Relaxed structures from a DFT study of the aqueous oxidation of the Si-Si bond of Si(SiH3)(SnH3)(OH)-SiH3 (a cluster model of SiGeSn) by H2O2; 3 further explicit waters, one-step oxidation

They can include metastable forms and fragments. Learned potentials proposed many of the starting structures.

The reactants' complex (18 H, 6 O, 3 Si and 1 Sn atoms, singlet), relaxed in B3LYP-D4 in a continuum of water:
28
pbc="F F F"
O -0.945 0.927 -0.488
Si -0.471 0.65 1.093
Si -0.43 2.663 2.311
Sn 1.903 -0.401 1.213
Si -2.028 -0.829 2.037
O -0.337 -1.597 -2.558
O -1.606 -0.997 -2.238
O 0.633 2.456 -1.947
O -0.07 -3.424 -0.616
O 1.803 0.154 -2.788
H -0.396 1.567 -1.032
H 0.566 3.608 1.738
H -0.05 2.374 3.72
H -1.762 3.328 2.304
H 1.885 -2.113 1.01
H 2.951 0.229 0.003
H 2.64 -0.104 2.739
H -1.63 -1.092 3.445
H -3.398 -0.249 2.027
H -2.061 -2.123 1.304
H -0.229 -2.29 -1.846
H -1.361 -0.285 -1.584
H 0.186 2.904 -2.681
H 1.107 1.685 -2.354
H 0.565 -3.05 0.02
H -0.903 -3.481 -0.119
H 2.39 -0.035 -2.037
H 1.05 -0.474 -2.677

The products' complex (18 H, 6 O, 3 Si and 1 Sn atoms, singlet), relaxed in B3LYP-D4 in a continuum of water:
28
pbc="F F F"
O -1.219 1.116 -0.444
Si 0.284 1.335 0.214
Si 0.954 3.533 -0.265
Sn 0.211 0.778 2.753
Si 2.577 -0.759 -0.534
O 1.337 0.32 -0.545
O -0.884 -2.542 0.877
O -0.218 -2.621 -1.767
O -2.755 -0.59 0.853
O -1.095 -0.259 -2.86
H -1.848 0.498 0.04
H 2.353 3.743 0.195
H 0.892 3.805 -1.727
H 0.077 4.507 0.438
H -1.355 1.022 3.419
H 0.643 -0.862 3.049
H 1.304 1.754 3.653
H 2.769 -1.262 -1.912
H 2.27 -1.882 0.383
H 3.818 -0.086 -0.077
H -1.981 -0.309 -3.249
H -0.119 -2.192 1.36
H -0.672 -3.353 -2.212
H -0.601 -2.577 -0.073
H -2.876 -0.272 1.761
H -2.106 -1.341 0.927
H -0.561 -1.801 -2.202
H -1.2 0.298 -2.054
